Relaxed structures from a DFT study of interstitial C near the interface of SiO2 on 4H-SiC(11-20)

They can include metastable forms and reference structures, such as a clean host or a free molecule. Learned potentials proposed many of the starting structures, and made any amorphous part.

A periodic cell (C81H4O57Si106, charge -2), relaxed in r2SCAN:
248
Lattice="10.6618 0 0 0 10.0772 0 0.455 0.5969 26.1351" pbc="T T T"
C 8.102 2.129 0.521
Si 2.797 0.172 0.63
C 2.817 2.091 0.605
Si 6.336 7.642 0.647
C 6.416 9.537 0.588
Si 8.12 0.224 0.698
Si 4.572 5.2 0.714
C 4.545 7.089 0.652
C 10.041 7.241 0.71
C 1.079 9.528 0.749
Si 1.017 2.651 0.784
Si 6.329 2.738 0.76
C 0.929 4.547 0.784
C 6.337 4.61 0.807
Si 9.918 5.371 0.777
Si 1.162 7.685 0.88
Si 5.448 0.157 2.146
Si 9.017 2.742 2.132
Si 0.122 0.184 2.217
Si 3.695 2.681 2.191
C 3.682 4.565 2.237
C 7.265 7.121 2.208
Si 3.717 7.724 2.245
Si 9.041 7.785 2.213
C 3.674 9.626 2.194
C 9.009 9.671 2.221
C 5.46 2.049 2.251
C 0.114 2.067 2.269
C 9.026 4.633 2.261
Si 1.908 5.177 2.288
Si 7.248 5.237 2.299
C 1.975 7.047 2.365
Si 2.8 0.175 3.743
C 2.793 2.067 3.743
C 8.132 2.097 3.717
C 6.354 9.625 3.715
Si 8.124 0.203 3.754
Si 1.011 2.689 3.797
Si 6.35 2.691 3.777
C 1.015 4.57 3.817
C 6.35 4.582 3.805
Si 4.578 5.208 3.778
Si 9.907 5.223 3.799
C 4.607 7.107 3.77
C 9.91 7.124 3.769
Si 1.031 7.729 3.819
Si 6.376 7.743 3.752
C 1.026 9.618 3.755
Si 0.133 0.169 5.304
Si 5.467 0.174 5.28
C 0.128 2.062 5.324
C 5.464 2.066 5.311
Si 3.686 2.688 5.292
Si 9.016 2.699 5.29
C 3.69 4.578 5.314
C 9.018 4.586 5.326
Si 1.914 5.209 5.338
Si 7.241 5.214 5.33
C 1.919 7.103 5.341
C 7.25 7.111 5.301
Si 3.697 7.729 5.306
Si 9.023 7.74 5.308
C 3.688 9.618 5.289
C 9.014 9.63 5.293
Si 2.801 0.168 6.837
Si 8.128 0.173 6.834
C 2.797 2.063 6.833
C 8.126 2.067 6.832
C 4.584 7.102 6.837
C 9.911 7.107 6.847
Si 6.359 7.73 6.84
C 1.022 9.617 6.844
C 6.352 9.618 6.824
Si 1.018 2.688 6.861
Si 6.35 2.688 6.853
C 1.026 4.576 6.868
C 6.355 4.577 6.863
Si 4.58 5.209 6.852
Si 9.912 5.21 6.858
Si 1.028 7.73 6.863
C 5.461 2.06 8.39
C 10.79 2.063 8.4
Si 3.683 2.683 8.378
Si 9.014 2.688 8.38
C 3.692 4.572 8.39
C 9.025 4.577 8.389
Si 1.917 5.205 8.403
Si 7.249 5.206 8.397
C 1.919 7.101 8.395
C 7.249 7.101 8.376
Si 3.696 7.724 8.376
Si 9.024 7.728 8.386
C 3.687 9.611 8.375
C 9.015 9.616 8.377
Si 5.462 10.241 8.374
Si 10.793 10.247 8.388
C 2.79 2.052 9.903
C 8.122 2.06 9.917
Si 1.015 2.683 9.947
Si 6.346 2.682 9.938
C 1.032 4.571 9.943
C 6.364 4.571 9.934
Si 4.587 5.197 9.931
Si 9.917 5.205 9.925
C 4.591 7.091 9.9
C 9.923 7.099 9.919
Si 1.034 7.723 9.933
Si 6.367 7.723 9.915
C 1.016 9.614 9.924
C 6.348 9.612 9.915
Si 2.794 10.235 9.917
Si 8.126 10.241 9.919
Si 3.672 2.671 11.437
C 7.279 7.096 11.444
Si 3.705 7.704 11.434
C 5.447 2.058 11.48
C 10.776 2.07 11.498
Si 9.004 2.681 11.462
C 3.699 4.554 11.466
C 9.037 4.571 11.456
Si 1.931 5.2 11.485
Si 7.26 5.199 11.468
C 1.93 7.093 11.461
Si 9.052 7.727 11.466
C 3.68 9.594 11.457
C 9.008 9.612 11.453
Si 5.445 10.243 11.459
Si 10.784 10.248 11.469
C 2.74 2.024 12.912
C 4.65 7.026 12.904
C 8.085 2.033 12.981
Si 6.338 2.676 13.043
C 6.38 4.56 13.023
Si 4.598 5.148 13.018
Si 9.95 5.216 12.983
C 9.954 7.1 13.009
Si 1.075 7.729 13.02
Si 6.388 7.726 12.965
C 1.001 9.603 12.995
C 6.308 9.617 12.987
Si 2.764 10.221 12.994
Si 8.087 10.214 12.994
Si 1.016 2.709 13.054
C 1.084 4.608 13.053
Si 3.566 2.58 14.444
Si 8.982 2.712 14.439
Si 3.855 7.667 14.407
C 9.036 4.592 14.478
Si 7.29 5.281 14.509
C 7.26 7.144 14.514
C 2.076 7.189 14.542
C 3.718 9.509 14.486
C 8.989 9.536 14.472
Si 10.697 10.201 14.498
C 5.356 2.026 14.564
C 10.725 2.013 14.551
C 3.724 4.483 14.606
Si 1.984 5.309 14.617
Si 9.024 7.677 14.552
Si 5.448 10.209 14.579
H 8.517 9.929 15.381
H 2.866 2.057 15.631
O 4.759 7.246 15.737
O 0.954 5.033 15.841
O 0.573 9.432 15.826
O 3.077 9.456 15.822
O 6.194 9.456 15.833
O 8.455 2.291 15.927
O 0.345 2.405 15.941
O 5.462 2.667 15.886
O 6.433 4.983 15.867
O 9.691 6.873 15.867
Si 4.989 4.26 16.014
Si 9.998 5.249 15.951
Si 6.293 7.81 15.996
Si 1.792 8.39 15.986
Si 9.7 2.68 16.991
O 9.574 4.338 17.224
O 1.668 7.602 17.372
O 4.38 4.574 17.463
O 6.909 7.495 17.456
O 10.242 0.468 18.43
C 9.761 1.752 18.482
Si 7.154 8.172 18.944
Si 4.593 4.185 19.015
Si 1.784 7.722 18.989
O 8.566 8.894 19.016
O 5.835 9.122 19.134
O 3.394 7.905 19.209
O 4.024 2.707 19.253
O 6.16 4.213 19.376
O 0.789 8.818 19.552
O 3.559 10.344 19.613
O 1.486 6.322 19.77
Si 4.391 9 19.838
Si 9.932 9.469 19.834
O 3.824 5.193 19.987
O 7.074 7.093 20.145
Si 3.259 1.693 20.229
Si 9.288 2.116 20.173
O 1.692 2.043 20.279
O 7.728 2.429 20.496
O 9.673 0.699 20.844
Si 6.843 3.72 20.765
Si 2.517 5.644 20.816
O 10.139 3.286 20.951
O 9.707 8.447 21.23
Si 0.99 2.993 21.379
O 7.709 4.919 21.377
O 4.602 8.672 21.412
O 1.798 4.387 21.513
Si 7.179 6.418 21.605
O 3.738 1.72 21.772
O 5.691 3.381 21.84
O 3.041 6.622 22.007
O 5.682 6.408 22.247
Si 4.416 7.397 22.383
Si 4.968 2.217 22.668
O 8.157 7.071 22.707
Si 9.056 8.431 22.668
O 1.074 2.275 22.852
O 5.929 0.973 22.959
O 8.015 9.603 23.113
Si 7.218 0.678 23.885
O 8.097 2.046 23.93
O 4.382 7.935 23.906
O 10.17 8.351 23.887
O 4.46 2.823 24.071
O 10.06 3.788 24.07
Si 0.869 3.133 24.192
O 2.211 4.054 24.394
O 7.597 4.574 24.43
Si 8.654 3.32 24.741
Si 3.627 3.664 25.141
Si 10.312 8.997 25.346
Si 3.955 8.37 25.38
O 6.488 10.489 25.352
O 4.332 5.088 25.53
Si 7.766 5.812 25.491
O 7.44 7.429 25.458
O 0.984 9.965 25.515
O 3.873 10.007 25.495
O 9.166 10.134 25.518
O 0.757 2.455 25.665
H 6.014 2.897 25.731
O 9.374 5.665 25.679
O 2.471 7.752 25.707
H 1.913 5.534 26.049

A periodic cell (C81H4O57Si106, charge +1, net moment 1 μB), relaxed in r2SCAN:
248
Lattice="10.6618 0 0 0 10.0772 0 0.455 0.5969 26.1351" pbc="T T T"
C 8.093 2.123 0.522
Si 2.792 0.168 0.624
C 2.801 2.088 0.605
C 6.407 9.529 0.604
Si 8.109 0.222 0.707
Si 4.561 5.193 0.711
C 4.54 7.084 0.654
C 10.039 7.231 0.74
Si 6.332 7.633 0.654
Si 1.002 2.644 0.778
Si 6.318 2.734 0.763
C 0.921 4.54 0.782
C 6.327 4.605 0.812
Si 9.91 5.362 0.781
C 1.074 9.523 0.758
Si 1.162 7.677 0.889
Si 9.008 2.739 2.135
Si 0.114 0.181 2.225
Si 5.439 0.16 2.154
Si 3.686 2.678 2.188
C 3.675 4.562 2.238
C 7.259 7.117 2.217
Si 3.711 7.72 2.246
Si 9.035 7.78 2.23
C 3.666 9.624 2.195
C 9.003 9.667 2.226
C 5.451 2.048 2.256
C 0.105 2.064 2.27
C 9.017 4.629 2.267
Si 1.902 5.172 2.286
Si 7.239 5.233 2.302
C 1.974 7.042 2.373
Si 2.795 0.175 3.747
C 2.786 2.067 3.745
C 8.125 2.096 3.722
C 6.349 9.624 3.721
Si 8.119 0.204 3.755
Si 1.005 2.689 3.795
Si 6.343 2.691 3.778
C 1.01 4.57 3.82
C 6.342 4.58 3.811
Si 4.571 5.208 3.776
Si 9.903 5.222 3.801
C 4.604 7.107 3.774
C 9.908 7.123 3.782
Si 1.029 7.728 3.822
Si 6.372 7.74 3.759
C 1.02 9.617 3.765
Si 0.128 0.176 5.307
Si 5.46 0.174 5.28
C 0.123 2.066 5.33
C 5.459 2.067 5.316
Si 3.68 2.691 5.29
Si 9.012 2.701 5.289
C 3.683 4.58 5.318
C 9.014 4.588 5.331
Si 1.909 5.211 5.335
Si 7.237 5.216 5.33
C 1.918 7.106 5.349
C 7.248 7.112 5.308
Si 3.695 7.731 5.305
Si 9.019 7.742 5.312
C 3.684 9.619 5.293
C 9.009 9.632 5.299
Si 2.797 0.173 6.834
Si 8.125 0.179 6.837
C 2.794 2.068 6.836
C 8.124 2.073 6.84
Si 4.577 5.213 6.85
C 4.583 7.107 6.843
Si 6.357 7.734 6.839
C 6.35 9.622 6.831
Si 1.017 2.694 6.86
Si 6.348 2.694 6.85
C 1.021 4.581 6.874
C 6.351 4.582 6.866
Si 9.908 5.217 6.857
C 9.912 7.113 6.853
Si 1.027 7.734 6.867
C 1.019 9.622 6.852
C 5.461 2.068 8.395
C 10.789 2.07 8.411
Si 3.683 2.691 8.37
Si 9.015 2.697 8.382
C 3.69 4.579 8.393
C 9.021 4.584 8.395
Si 1.916 5.214 8.401
Si 7.246 5.215 8.391
C 1.919 7.109 8.403
C 7.25 7.109 8.381
Si 3.696 7.73 8.374
Si 9.024 7.736 8.383
C 3.686 9.618 8.379
C 9.015 9.624 8.382
Si 5.462 10.251 8.374
Si 10.791 10.254 8.389
C 2.793 2.062 9.905
C 8.125 2.071 9.93
Si 1.021 2.697 9.944
Si 6.349 2.693 9.932
C 1.031 4.582 9.948
C 6.361 4.58 9.938
Si 4.586 5.209 9.924
Si 9.918 5.216 9.919
C 4.592 7.101 9.904
C 9.923 7.11 9.922
Si 1.034 7.733 9.932
Si 6.367 7.732 9.912
C 1.017 9.626 9.937
C 6.349 9.622 9.92
Si 2.796 10.245 9.915
Si 8.126 10.252 9.916
Si 3.679 2.684 11.425
C 7.282 7.109 11.447
Si 3.709 7.713 11.432
C 5.455 2.069 11.486
C 10.78 2.083 11.517
Si 9.01 2.702 11.46
C 3.699 4.565 11.469
C 9.037 4.586 11.46
Si 1.932 5.212 11.479
Si 7.258 5.214 11.461
C 1.931 7.108 11.471
Si 9.052 7.741 11.455
C 3.685 9.604 11.459
C 9.011 9.629 11.459
Si 5.45 10.253 11.455
Si 10.786 10.26 11.473
C 2.751 2.032 12.912
C 4.652 7.038 12.911
C 8.109 2.059 13.014
Si 1.04 2.719 13.046
Si 6.346 2.694 13.031
C 6.379 4.574 13.026
Si 4.599 5.163 13.008
Si 9.952 5.239 12.969
C 9.957 7.123 13.005
Si 1.078 7.741 13.022
Si 6.389 7.743 12.957
C 1.008 9.63 13.022
C 6.314 9.635 12.993
Si 2.782 10.228 12.991
Si 8.09 10.238 12.986
C 1.08 4.612 13.06
Si 3.599 2.599 14.414
Si 3.863 7.67 14.414
Si 8.985 2.756 14.467
C 9.036 4.625 14.482
Si 7.283 5.313 14.497
C 7.268 7.171 14.509
Si 9.024 7.72 14.522
C 3.724 9.517 14.491
C 8.993 9.582 14.474
Si 10.71 10.202 14.52
C 5.383 2.035 14.583
C 10.757 2.058 14.63
C 3.728 4.491 14.613
Si 1.985 5.31 14.617
C 2.072 7.191 14.553
Si 5.463 10.21 14.589
H 8.494 9.943 15.382
H 2.953 2.026 15.613
O 4.764 7.256 15.749
O 0.922 4.969 15.83
O 9.729 6.954 15.843
O 3.058 9.478 15.812
O 6.208 9.462 15.85
O 5.522 2.692 15.869
O 6.446 5.012 15.868
Si 9.991 5.346 15.914
O 0.564 9.459 15.875
O 8.365 2.387 15.965
Si 5.005 4.28 16.015
Si 6.301 7.814 15.993
Si 1.791 8.395 15.98
C 0.378 2.337 16.093
O 1.357 2.126 16.761
Si 9.404 2.919 17.099
O 9.487 4.536 17.247
O 1.653 7.574 17.348
O 6.951 7.469 17.438
O 4.399 4.581 17.461
O 9.253 2.181 18.47
Si 7.169 8.097 18.937
Si 4.569 4.228 19.028
Si 1.741 7.751 18.956
O 8.613 8.85 18.983
O 3.319 8.006 19.198
O 5.862 9.032 19.156
O 3.912 2.803 19.302
O 6.14 4.162 19.399
O 0.636 8.871 19.355
O 3.704 10.411 19.577
O 1.427 6.415 19.819
Si 4.401 9.007 19.849
O 3.812 5.318 19.923
Si 9.845 9.174 20.01
Si 9.2 2.09 20.089
Si 3.256 1.695 20.247
O 7.202 7.041 20.151
O 1.661 1.92 20.266
O 9.726 0.635 20.454
O 7.681 2.33 20.538
O 10.144 3.19 20.783
Si 6.799 3.653 20.797
Si 2.495 5.665 20.797
Si 0.983 2.941 21.323
O 1.782 4.343 21.371
O 7.693 4.843 21.392
O 9.728 8.375 21.396
O 4.563 8.649 21.413
Si 7.162 6.345 21.616
O 3.686 1.7 21.801
O 5.642 3.333 21.85
O 3.006 6.594 22.026
O 5.644 6.375 22.177
Si 4.387 7.371 22.391
Si 4.927 2.173 22.702
O 1.011 2.287 22.812
O 8.104 7 22.751
Si 8.987 8.349 22.827
O 5.906 0.934 22.962
O 7.997 9.587 23.118
Si 7.189 0.668 23.91
O 8.074 2.032 23.926
O 4.388 7.904 23.91
O 10.031 3.779 24.047
O 10.132 8.279 23.972
O 4.447 2.793 24.098
Si 0.845 3.137 24.177
O 2.202 4.038 24.354
O 7.58 4.566 24.435
Si 8.635 3.31 24.745
Si 3.607 3.661 25.145
Si 3.949 8.36 25.382
Si 10.296 8.985 25.408
O 6.469 10.472 25.368
O 4.317 5.082 25.526
Si 7.758 5.801 25.501
O 7.44 7.425 25.461
O 0.962 9.964 25.533
O 3.861 9.999 25.486
O 9.144 10.121 25.523
O 0.743 2.458 25.649
H 6.004 2.887 25.736
O 9.368 5.657 25.68
O 2.462 7.749 25.708
H 1.902 5.531 26.045

A periodic cell (C81H4O57Si106, charge +2), relaxed in r2SCAN:
248
Lattice="10.6618 0 0 0 10.0772 0 0.455 0.5969 26.1351" pbc="T T T"
C 8.088 2.125 0.529
Si 2.793 0.176 0.625
C 2.797 2.092 0.611
C 6.402 9.53 0.604
Si 8.109 0.227 0.712
Si 4.555 5.195 0.711
C 4.535 7.086 0.66
C 10.034 7.23 0.749
Si 6.328 7.631 0.657
Si 0.998 2.645 0.777
Si 6.314 2.735 0.764
C 0.916 4.542 0.789
C 6.321 4.606 0.815
Si 9.903 5.361 0.784
C 1.069 9.526 0.759
Si 1.157 7.67 0.898
Si 9.003 2.737 2.138
Si 0.11 0.18 2.24
Si 5.438 0.163 2.159
Si 3.681 2.68 2.191
C 3.672 4.563 2.244
C 7.257 7.117 2.223
Si 3.711 7.721 2.249
Si 9.031 7.779 2.239
C 3.662 9.624 2.2
C 9 9.667 2.235
C 5.447 2.049 2.261
C 0.102 2.062 2.276
C 9.013 4.628 2.274
Si 1.896 5.172 2.29
Si 7.232 5.232 2.304
C 1.973 7.043 2.382
C 8.123 2.095 3.73
C 6.347 9.623 3.726
Si 2.798 0.176 3.756
Si 8.118 0.204 3.766
C 2.786 2.067 3.753
Si 1.004 2.688 3.8
Si 6.339 2.691 3.783
C 1.008 4.569 3.828
C 6.339 4.579 3.818
Si 4.567 5.208 3.781
Si 9.899 5.22 3.807
C 4.603 7.106 3.78
C 9.907 7.121 3.789
Si 1.029 7.726 3.834
Si 6.371 7.738 3.767
C 1.021 9.616 3.771
Si 0.13 0.176 5.32
Si 5.46 0.173 5.291
C 0.123 2.064 5.339
C 5.459 2.064 5.324
Si 3.68 2.69 5.297
Si 9.011 2.701 5.295
C 3.684 4.579 5.326
C 9.013 4.585 5.34
Si 1.909 5.21 5.343
Si 7.236 5.215 5.335
C 7.249 7.11 5.314
Si 3.697 7.729 5.315
Si 9.02 7.739 5.323
C 3.686 9.617 5.301
C 9.01 9.629 5.306
C 1.919 7.104 5.358
Si 2.801 0.172 6.845
Si 8.128 0.177 6.85
C 2.796 2.065 6.844
C 8.126 2.069 6.849
Si 6.36 7.731 6.849
C 6.353 9.619 6.838
Si 1.02 2.693 6.868
Si 6.35 2.693 6.857
C 1.023 4.579 6.883
C 6.353 4.579 6.875
Si 4.578 5.212 6.857
Si 9.91 5.216 6.864
C 4.586 7.104 6.85
C 9.914 7.11 6.86
Si 1.03 7.731 6.878
C 1.022 9.619 6.859
C 5.463 2.064 8.403
C 10.793 2.067 8.419
Si 3.686 2.69 8.377
Si 9.02 2.696 8.389
C 3.694 4.577 8.401
C 9.024 4.581 8.404
Si 1.92 5.213 8.41
Si 7.25 5.214 8.398
C 1.924 7.107 8.411
C 7.254 7.106 8.389
Si 3.7 7.727 8.385
Si 9.029 7.733 8.395
C 3.691 9.615 8.386
C 9.02 9.621 8.39
Si 5.465 10.247 8.384
Si 10.795 10.252 8.401
C 2.796 2.059 9.911
C 8.129 2.067 9.939
Si 6.357 2.692 9.935
C 6.366 4.577 9.946
Si 4.591 5.208 9.931
Si 9.924 5.215 9.928
C 4.598 7.099 9.913
C 9.929 7.108 9.931
Si 1.04 7.73 9.944
Si 6.373 7.728 9.923
C 1.023 9.623 9.944
C 6.356 9.618 9.928
Si 2.8 10.243 9.925
Si 8.132 10.248 9.928
Si 1.024 2.697 9.952
C 1.036 4.58 9.957
Si 3.682 2.684 11.428
Si 3.714 7.711 11.442
C 5.458 2.064 11.491
C 10.785 2.08 11.526
Si 9.016 2.701 11.468
C 3.705 4.563 11.477
C 9.043 4.583 11.47
Si 1.937 5.211 11.49
Si 7.267 5.212 11.468
C 1.938 7.106 11.48
C 7.289 7.105 11.456
Si 9.061 7.737 11.468
C 3.692 9.601 11.466
C 9.019 9.626 11.467
Si 5.456 10.246 11.465
Si 10.794 10.259 11.485
C 2.76 2.031 12.916
C 4.66 7.038 12.921
C 8.108 2.053 13.029
Si 6.353 2.695 13.019
C 6.383 4.566 13.037
Si 4.607 5.163 13.016
Si 9.961 5.239 12.983
C 9.966 7.122 13.015
Si 1.087 7.742 13.032
Si 6.399 7.736 12.97
C 1.017 9.629 13.03
C 6.324 9.63 13.002
Si 2.79 10.227 12.998
Si 8.102 10.232 13
Si 1.038 2.717 13.067
C 1.09 4.612 13.069
Si 3.59 2.609 14.417
Si 3.876 7.664 14.43
Si 9.001 2.751 14.485
C 9.047 4.623 14.492
Si 7.299 5.306 14.509
C 7.277 7.164 14.521
Si 9.035 7.717 14.538
C 3.732 9.521 14.505
C 9.003 9.579 14.484
Si 10.719 10.212 14.531
C 5.383 2.022 14.625
C 10.77 2.056 14.637
C 3.738 4.491 14.624
Si 1.988 5.314 14.63
C 2.084 7.197 14.561
Si 5.49 10.193 14.604
H 8.507 9.944 15.392
H 2.956 2.024 15.62
O 0.932 4.978 15.841
O 4.773 7.248 15.762
O 3.07 9.487 15.812
O 5.559 2.688 15.86
O 6.456 4.999 15.876
Si 9.998 5.343 15.935
O 9.738 6.952 15.854
O 6.222 9.448 15.865
O 0.574 9.461 15.882
O 8.376 2.386 15.975
Si 5.009 4.288 16.027
Si 6.314 7.799 16.014
Si 1.798 8.401 15.995
C 0.387 2.34 16.132
O 1.396 2.125 16.755
Si 9.431 2.906 17.112
O 9.49 4.531 17.258
O 1.668 7.577 17.357
O 4.402 4.56 17.471
O 6.96 7.45 17.455
O 9.242 2.177 18.483
Si 4.572 4.212 19.045
Si 1.746 7.745 18.969
Si 7.173 8.089 18.953
O 8.617 8.841 18.991
O 3.326 7.988 19.211
O 5.863 9.023 19.158
O 3.927 2.782 19.308
O 6.143 4.159 19.411
O 0.641 8.865 19.364
O 3.695 10.394 19.587
O 1.425 6.406 19.824
O 3.806 5.301 19.932
Si 4.405 8.997 19.857
Si 9.849 9.168 20.017
Si 9.195 2.081 20.099
O 7.202 7.038 20.171
Si 3.253 1.683 20.251
O 1.659 1.921 20.268
O 9.726 0.627 20.466
O 7.678 2.319 20.558
O 10.139 3.183 20.795
Si 6.801 3.646 20.809
Si 2.491 5.657 20.805
Si 0.98 2.937 21.326
O 1.776 4.34 21.388
O 7.694 4.834 21.409
O 9.729 8.366 21.404
O 4.574 8.641 21.421
Si 7.163 6.335 21.632
O 3.68 1.692 21.808
O 5.639 3.33 21.86
O 3.006 6.587 22.032
O 5.646 6.365 22.199
Si 4.388 7.362 22.395
Si 4.921 2.168 22.704
O 1.008 2.281 22.819
O 8.106 6.991 22.77
Si 8.987 8.341 22.83
O 5.899 0.928 22.971
O 7.999 9.579 23.133
Si 7.185 0.663 23.907
O 8.071 2.025 23.937
O 4.383 7.9 23.916
O 10.134 8.276 23.98
O 4.442 2.785 24.105
O 10.028 3.781 24.056
Si 0.841 3.135 24.176
O 2.195 4.04 24.365
O 7.573 4.562 24.442
Si 8.63 3.309 24.742
Si 3.603 3.662 25.141
Si 3.944 8.361 25.381
Si 10.289 8.977 25.413
O 6.47 10.47 25.375
O 4.312 5.082 25.53
Si 7.753 5.802 25.498
O 7.437 7.427 25.468
O 3.855 10 25.492
O 9.151 10.124 25.536
O 0.958 9.968 25.554
O 0.739 2.456 25.653
H 6 2.881 25.739
O 9.362 5.66 25.685
O 2.454 7.754 25.716
H 1.894 5.531 26.049

A periodic cell (C81H4O57Si106, charge -1, net moment 1 μB), relaxed in r2SCAN:
248
Lattice="10.6618 0 0 0 10.0772 0 0.455 0.5969 26.1351" pbc="T T T"
C 8.094 2.125 0.519
Si 2.789 0.17 0.626
C 2.808 2.089 0.603
Si 6.331 7.636 0.644
C 6.41 9.531 0.59
Si 8.113 0.221 0.695
Si 4.565 5.197 0.71
C 4.539 7.087 0.652
C 10.034 7.236 0.71
Si 1.008 2.647 0.78
Si 6.322 2.735 0.756
C 0.921 4.544 0.784
C 6.33 4.607 0.805
Si 9.911 5.367 0.774
C 1.071 9.525 0.75
Si 1.155 7.682 0.877
Si 5.441 0.158 2.146
Si 9.008 2.738 2.129
Si 0.112 0.181 2.216
C 5.453 2.047 2.25
Si 3.688 2.678 2.186
C 3.676 4.562 2.235
C 7.258 7.118 2.209
Si 3.708 7.72 2.241
Si 9.036 7.781 2.21
C 3.666 9.624 2.195
C 9.001 9.667 2.22
C 0.106 2.065 2.268
C 9.017 4.631 2.261
Si 1.902 5.174 2.285
Si 7.239 5.233 2.295
C 1.969 7.044 2.363
Si 2.793 0.172 3.744
Si 8.118 0.2 3.749
C 2.785 2.065 3.741
C 8.123 2.094 3.716
C 6.348 9.622 3.715
Si 1.002 2.686 3.793
Si 6.342 2.687 3.774
C 1.008 4.568 3.816
C 6.341 4.578 3.805
Si 4.569 5.205 3.776
Si 9.901 5.219 3.797
C 4.602 7.105 3.769
C 9.905 7.122 3.77
Si 1.026 7.726 3.816
Si 6.371 7.738 3.754
C 1.018 9.615 3.757
Si 0.126 0.17 5.302
Si 5.457 0.169 5.277
C 0.12 2.061 5.323
C 5.456 2.062 5.309
Si 3.677 2.685 5.29
Si 9.008 2.695 5.286
C 3.68 4.576 5.314
C 9.011 4.583 5.325
Si 1.905 5.205 5.335
Si 7.234 5.21 5.329
C 1.914 7.101 5.342
C 7.245 7.107 5.302
Si 3.692 7.726 5.304
Si 9.016 7.736 5.306
C 3.681 9.615 5.288
C 9.005 9.627 5.292
Si 2.792 0.166 6.834
Si 8.121 0.171 6.836
C 2.789 2.061 6.831
C 8.119 2.066 6.831
C 4.578 7.099 6.838
C 9.906 7.105 6.847
Si 6.353 7.726 6.839
C 1.014 9.614 6.844
C 6.344 9.615 6.825
Si 1.01 2.685 6.86
Si 6.342 2.685 6.851
C 1.016 4.573 6.868
C 6.347 4.575 6.861
Si 4.572 5.204 6.852
Si 9.903 5.208 6.858
Si 1.022 7.726 6.866
C 5.453 2.058 8.389
C 10.782 2.06 8.399
Si 3.675 2.68 8.375
Si 9.006 2.685 8.382
C 3.684 4.569 8.389
C 9.015 4.574 8.389
Si 1.909 5.202 8.405
Si 7.239 5.203 8.396
C 1.913 7.098 8.396
C 7.243 7.099 8.377
Si 3.689 7.719 8.376
Si 9.019 7.724 8.386
C 3.679 9.608 8.373
C 9.007 9.614 8.375
Si 5.455 10.24 8.375
Si 10.785 10.243 8.387
C 2.782 2.05 9.901
C 8.114 2.057 9.917
Si 1.007 2.681 9.947
Si 6.339 2.678 9.938
C 1.024 4.569 9.942
C 6.354 4.568 9.933
Si 4.578 5.195 9.931
Si 9.91 5.2 9.926
C 4.585 7.089 9.9
C 9.915 7.096 9.92
Si 1.026 7.721 9.934
Si 6.36 7.719 9.918
C 1.007 9.612 9.924
C 6.34 9.609 9.914
Si 2.786 10.234 9.918
Si 8.117 10.238 9.918
Si 3.664 2.668 11.438
C 7.273 7.093 11.445
Si 3.698 7.701 11.435
C 5.44 2.055 11.479
C 10.768 2.067 11.498
Si 8.997 2.678 11.462
C 3.691 4.551 11.465
C 9.029 4.568 11.457
Si 1.923 5.198 11.485
Si 7.251 5.196 11.471
C 1.923 7.091 11.461
Si 9.045 7.723 11.468
C 3.672 9.591 11.455
C 9 9.61 11.452
Si 5.437 10.24 11.458
Si 10.776 10.245 11.47
C 2.733 2.022 12.912
C 4.642 7.022 12.905
C 8.078 2.031 12.984
Si 6.329 2.674 13.042
C 6.372 4.558 13.023
Si 4.59 5.145 13.018
Si 9.943 5.215 12.984
C 9.946 7.098 13.011
Si 1.067 7.727 13.022
Si 6.378 7.723 12.966
C 0.993 9.601 12.995
C 6.298 9.615 12.987
Si 2.756 10.218 12.994
Si 8.077 10.212 12.994
Si 1.012 2.708 13.053
C 1.075 4.607 13.053
Si 3.56 2.578 14.445
Si 8.976 2.709 14.439
Si 3.848 7.664 14.409
C 9.029 4.588 14.482
Si 7.282 5.281 14.509
C 7.252 7.143 14.513
C 2.068 7.188 14.542
C 3.71 9.507 14.486
C 8.98 9.535 14.47
Si 10.691 10.198 14.5
C 5.349 2.023 14.565
C 10.72 2.014 14.552
C 3.717 4.481 14.604
Si 1.98 5.308 14.617
Si 9.015 7.676 14.552
Si 5.44 10.205 14.583
H 8.506 9.925 15.379
H 2.862 2.051 15.631
O 4.751 7.242 15.737
O 0.949 5.032 15.84
O 0.565 9.434 15.829
O 3.067 9.454 15.82
O 6.188 9.451 15.834
O 8.457 2.287 15.935
O 0.348 2.409 15.94
O 5.459 2.668 15.883
O 6.428 4.981 15.867
Si 9.997 5.256 15.95
O 9.684 6.875 15.868
Si 4.982 4.26 16.013
Si 6.285 7.805 15.997
Si 1.783 8.387 15.988
Si 9.703 2.695 16.97
O 9.586 4.338 17.23
O 1.649 7.6 17.373
O 4.368 4.579 17.457
O 6.906 7.481 17.453
O 10.167 0.478 18.4
C 9.746 1.749 18.481
Si 7.142 8.15 18.944
Si 4.572 4.201 19.014
Si 1.764 7.733 18.99
O 8.556 8.876 19.016
O 5.829 9.102 19.133
O 3.37 7.922 19.209
O 3.982 2.735 19.261
O 6.141 4.21 19.372
O 0.764 8.843 19.528
O 3.578 10.359 19.599
O 1.462 6.343 19.785
Si 4.383 9.002 19.837
Si 9.902 9.441 19.851
O 3.815 5.231 19.971
O 7.075 7.073 20.145
Si 3.246 1.694 20.228
Si 9.272 2.112 20.195
O 1.67 2.018 20.276
O 7.711 2.423 20.471
O 9.656 0.688 20.837
Si 6.822 3.713 20.759
Si 2.506 5.655 20.813
O 10.138 3.279 20.939
O 9.697 8.434 21.238
Si 0.991 2.986 21.376
O 7.695 4.902 21.381
O 4.589 8.67 21.41
O 1.803 4.377 21.489
Si 7.169 6.403 21.609
O 3.716 1.715 21.774
O 5.675 3.364 21.832
O 3.028 6.621 22.014
O 5.669 6.402 22.243
Si 4.406 7.395 22.383
Si 4.951 2.206 22.668
O 8.148 7.055 22.712
Si 9.041 8.417 22.678
O 1.065 2.274 22.849
O 5.913 0.962 22.961
O 8.002 9.592 23.114
Si 7.203 0.668 23.885
O 8.083 2.037 23.929
O 4.38 7.934 23.906
O 10.161 8.343 23.89
O 4.449 2.82 24.069
O 10.047 3.78 24.063
Si 0.858 3.131 24.19
O 2.199 4.053 24.392
O 7.586 4.567 24.429
Si 8.642 3.313 24.736
Si 3.617 3.663 25.137
Si 10.305 8.993 25.346
Si 3.949 8.368 25.376
O 6.477 10.48 25.355
O 4.323 5.085 25.529
Si 7.76 5.807 25.487
O 7.436 7.426 25.457
O 0.976 9.964 25.518
O 3.866 10.006 25.494
O 9.158 10.129 25.518
O 0.746 2.453 25.663
H 6.004 2.888 25.73
O 9.368 5.659 25.676
O 2.465 7.75 25.706
H 1.904 5.531 26.048
